Relaxed structures from a DFT study of the etch step (*N)2(*NH)SiCl + HF(g) → (*N)2(*NH)SiF + HCl(g) (HF replacing Cl) on β-Si3N4(0001) with 6.0 NH2 and 6.0 NH per nm²

They can include metastable forms, forms that only their symmetry keeps from distorting, and reference structures, such as a clean host or a free molecule. Many lattices were held, and may come from another functional. Learned potentials proposed many of the starting structures, and made any amorphous part.

A slab (1 Cl, 1 F, 44 H, 68 N and 45 Si atoms), relaxed in r2SCAN+rVV10 with the first 60 atoms held:
159
Lattice="13.1581 0 0 -6.5791 11.3953 0 0 0 25" pbc="T T F"
H 10.907 0.976 6
H 6.859 1.361 6
H 1.971 1.461 6
H 4.328 4.775 6
H 0.28 5.159 6
H 8.55 5.26 6
H -2.251 8.573 6
H 6.859 8.958 6
H 1.971 9.058 6
H 4.546 1.866 6.36
H -0.657 2.727 6.36
H 9.269 3.005 6.359
H -2.033 5.664 6.36
H 5.922 6.525 6.36
H 2.689 6.803 6.359
H 4.546 9.463 6.36
H -0.657 10.323 6.36
H -3.89 10.602 6.359
N 8.772 0 7.197
Si 10.487 0.212 7.197
Si 7.731 1.379 7.197
Si 1.52 2.207 7.197
N -0.203 2.392 7.197
N 4.609 2.426 7.197
N 8.752 2.779 7.197
N 2.193 3.798 7.197
Si 3.908 4.011 7.197
Si 1.152 5.177 7.197
Si 8.099 6.006 7.197
N -1.97 6.225 7.197
N 6.376 6.191 7.197
N 2.173 6.577 7.197
N -4.386 7.597 7.197
Si -2.672 7.809 7.197
Si 7.731 8.975 7.197
Si 1.52 9.804 7.197
N -0.203 9.989 7.197
N 4.609 10.023 7.197
N -4.406 10.375 7.197
N 4.386 0 8.649
N 10.985 1.02 8.649
N 1.97 1.372 8.649
N 6.783 1.406 8.649
Si 5.059 1.591 8.649
Si -1.152 2.42 8.649
Si 9.251 3.586 8.649
N -2.193 3.799 8.649
N 4.406 4.818 8.649
N 0.203 5.205 8.649
N 8.549 5.171 8.649
Si -1.52 5.389 8.649
Si 5.427 6.218 8.649
Si 2.672 7.384 8.649
N 4.386 7.597 8.649
N -2.173 8.617 8.649
N 1.97 8.969 8.649
N 6.782 9.003 8.649
Si 5.059 9.188 8.649
Si -1.152 10.017 8.649
Si -3.908 11.183 8.649
N 8.772 0.001 10.131
Si 10.493 0.199 10.102
Si 7.739 1.391 10.102
Si 1.507 2.214 10.088
N -0.219 2.39 10.098
N 4.615 2.413 10.096
N 8.761 2.793 10.096
N 2.192 3.802 10.127
Si 3.914 4.001 10.102
Si 1.158 5.193 10.101
Si 8.086 6.007 10.102
N -1.962 6.21 10.095
N 6.36 6.187 10.094
N 2.181 6.592 10.095
N -4.386 7.597 10.127
Si -2.666 7.797 10.102
Si 7.737 8.986 10.102
Si 1.505 9.805 10.102
N -0.219 9.99 10.094
N 4.617 10.01 10.093
N -4.401 10.391 10.095
N 1.966 1.383 11.538
N 10.99 1.001 11.559
N 6.793 1.418 11.555
Si 5.074 1.582 11.552
Si -1.164 2.403 11.561
Si 9.248 3.604 11.558
N 4.41 4.8 11.557
N 0.215 5.217 11.555
N 8.537 5.178 11.555
Si -1.505 5.389 11.559
Si 5.419 6.207 11.558
Si 2.669 7.403 11.556
N 4.387 7.596 11.646
N -2.171 8.6 11.553
N 1.952 8.974 11.555
N 6.794 9.017 11.553
Si 5.075 9.184 11.555
Si -1.165 10.002 11.556
Si -3.914 11.192 11.558
N -2.188 3.797 11.657
N -2.196 11.393 11.65
N 4.554 2.454 12.931
N 8.75 2.727 12.937
N 6.423 6.214 12.94
N -2.012 6.26 12.938
N 2.172 6.529 12.938
N -0.157 10.014 12.933
N 4.555 10.048 12.933
N -4.425 10.341 12.943
Si 10.473 0.225 13.022
Si 7.723 1.364 13.017
Si 1.537 2.243 12.954
N -0.15 2.4 12.953
Si 3.899 4.031 13.022
Si 1.14 5.173 13.02
Si 8.12 6.014 13.019
Si -2.683 7.832 13.024
Si 7.716 8.967 13.022
Si 1.536 9.805 13.019
N 8.767 0.001 13.182
N 2.192 3.805 13.166
N -4.388 7.606 13.173
H 9.505 2.682 13.623
H -0.479 3.097 13.625
H -2.428 5.63 13.625
H 2.924 6.489 13.627
H 6.095 6.908 13.616
H 4.148 9.413 13.621
H -0.514 10.666 13.63
H 4.313 1.827 13.691
H -3.691 10.325 13.651
F 2.021 1.423 14.267
N 10.907 1.13 14.427
N 6.725 1.311 14.431
N 4.331 4.917 14.433
N 0.144 5.076 14.423
N 8.69 5.185 14.423
N -2.248 8.736 14.421
N 6.7 8.868 14.415
N 2.095 8.976 14.426
H 6.046 9.63 14.539
H 11.889 1.315 14.583
H 6.151 2.122 14.622
H 8.38 4.235 14.568
H 5.303 5.158 14.566
H -0.528 5.814 14.584
H 1.778 8.027 14.572
H -1.275 8.926 14.609
H 10.455 0.822 15.278
H 7.219 1.024 15.267
H 3.892 4.61 15.29
H 0.622 4.807 15.273
H 8.649 5.726 15.277
H -2.775 8.561 15.265
H 7.222 8.723 15.271
H 2.058 9.515 15.281
H 1.92 0.055 15.54
Cl -4.551 10.839 16.675

A slab (1 Cl, 1 F, 44 H, 68 N and 45 Si atoms), relaxed in r2SCAN+rVV10 with the first 60 atoms held:
159
Lattice="13.1581 0 0 -6.5791 11.3953 0 0 0 25" pbc="T T F"
H 10.907 0.976 6
H 6.859 1.361 6
H 1.971 1.461 6
H 4.328 4.775 6
H 0.28 5.159 6
H 8.55 5.26 6
H -2.251 8.573 6
H 6.859 8.958 6
H 1.971 9.058 6
H 4.546 1.866 6.36
H -0.657 2.727 6.36
H 9.269 3.005 6.359
H -2.033 5.664 6.36
H 5.922 6.525 6.36
H 2.689 6.803 6.359
H 4.546 9.463 6.36
H -0.657 10.323 6.36
H -3.89 10.602 6.359
N 8.772 0 7.197
Si 10.487 0.212 7.197
Si 7.731 1.379 7.197
Si 1.52 2.207 7.197
N -0.203 2.392 7.197
N 4.609 2.426 7.197
N 8.752 2.779 7.197
N 2.193 3.798 7.197
Si 3.908 4.011 7.197
Si 1.152 5.177 7.197
Si 8.099 6.006 7.197
N -1.97 6.225 7.197
N 6.376 6.191 7.197
N 2.173 6.577 7.197
N -4.386 7.597 7.197
Si -2.672 7.809 7.197
Si 7.731 8.975 7.197
Si 1.52 9.804 7.197
N -0.203 9.989 7.197
N 4.609 10.023 7.197
N -4.406 10.375 7.197
N 4.386 0 8.649
N 10.985 1.02 8.649
N 1.97 1.372 8.649
N 6.783 1.406 8.649
Si 5.059 1.591 8.649
Si -1.152 2.42 8.649
Si 9.251 3.586 8.649
N -2.193 3.799 8.649
N 4.406 4.818 8.649
N 0.203 5.205 8.649
N 8.549 5.171 8.649
Si -1.52 5.389 8.649
Si 5.427 6.218 8.649
Si 2.672 7.384 8.649
N 4.386 7.597 8.649
N -2.173 8.617 8.649
N 1.97 8.969 8.649
N 6.782 9.003 8.649
Si 5.059 9.188 8.649
Si -1.152 10.017 8.649
Si -3.908 11.183 8.649
N 8.773 0 10.13
Si 10.493 0.198 10.102
Si 7.74 1.389 10.101
Si 1.507 2.212 10.093
N -0.218 2.386 10.098
N 4.614 2.414 10.095
N 8.76 2.792 10.094
N 2.191 3.8 10.128
Si 3.913 4.002 10.101
Si 1.157 5.193 10.103
Si 8.085 6.007 10.102
N -1.963 6.211 10.093
N 6.36 6.189 10.094
N 2.18 6.592 10.095
N -4.385 7.598 10.129
Si -2.665 7.797 10.102
Si 7.737 8.985 10.102
Si 1.506 9.805 10.102
N -0.219 9.99 10.094
N 4.618 10.01 10.094
N -4.403 10.393 10.093
N 4.387 0.001 11.648
N 10.989 1 11.557
N 1.962 1.378 11.558
N 6.796 1.416 11.554
Si 5.078 1.586 11.552
Si -1.173 2.406 11.554
Si 9.244 3.604 11.555
N -2.193 3.799 11.648
N 4.408 4.804 11.553
N 0.213 5.22 11.556
N 8.532 5.176 11.554
Si -1.507 5.389 11.557
Si 5.417 6.207 11.557
Si 2.668 7.403 11.556
N 4.386 7.597 11.645
N -2.169 8.6 11.554
N 1.952 8.975 11.555
N 6.793 9.01 11.552
Si 5.076 9.183 11.556
Si -1.163 10.003 11.556
Si -3.908 11.186 11.556
N -0.163 2.42 12.943
N 4.566 2.465 12.927
N 8.751 2.726 12.935
N 6.42 6.211 12.938
N -2.018 6.255 12.936
N 2.17 6.532 12.938
N -0.157 10.014 12.936
N 4.562 10.05 12.934
N -4.413 10.317 12.923
Si 10.475 0.225 13.023
Si 7.725 1.363 13.017
Si 1.519 2.262 12.957
Si 3.906 4.039 13.024
Si 1.133 5.181 13.025
Si 8.116 6.007 13.021
Si -2.686 7.829 13.022
Si 7.718 8.959 13.02
Si 1.537 9.804 13.022
N 8.77 0 13.182
N 2.194 3.812 13.153
N 8.769 7.596 13.179
H 9.507 2.684 13.62
H -0.494 3.106 13.627
H -2.433 5.623 13.622
H 2.922 6.49 13.628
H 6.079 6.884 13.625
H 4.165 9.416 13.628
H -0.515 10.666 13.633
H 4.362 1.847 13.705
H -3.719 10.342 13.667
N 10.913 1.13 14.426
N 6.73 1.312 14.434
N 4.316 4.917 14.437
N 0.151 5.075 14.431
N 8.683 5.176 14.424
N -2.241 8.723 14.429
N 6.717 8.884 14.424
N 2.097 8.977 14.429
H 11.895 1.31 14.589
H 6.172 2.131 14.639
H 8.372 4.224 14.566
H 5.283 5.145 14.614
H -0.531 5.804 14.587
H 1.783 8.028 14.583
H -1.257 8.896 14.583
H 6.084 9.659 14.57
Cl 2.006 1.296 14.803
H 10.452 0.836 15.277
H 7.223 1.008 15.263
H 3.802 4.683 15.278
H 0.655 4.839 15.279
H 8.637 5.713 15.28
H -2.698 8.424 15.28
H 7.227 8.678 15.274
H 2.073 9.519 15.282
H 2.137 3.025 15.913
F 2.203 3.804 16.447
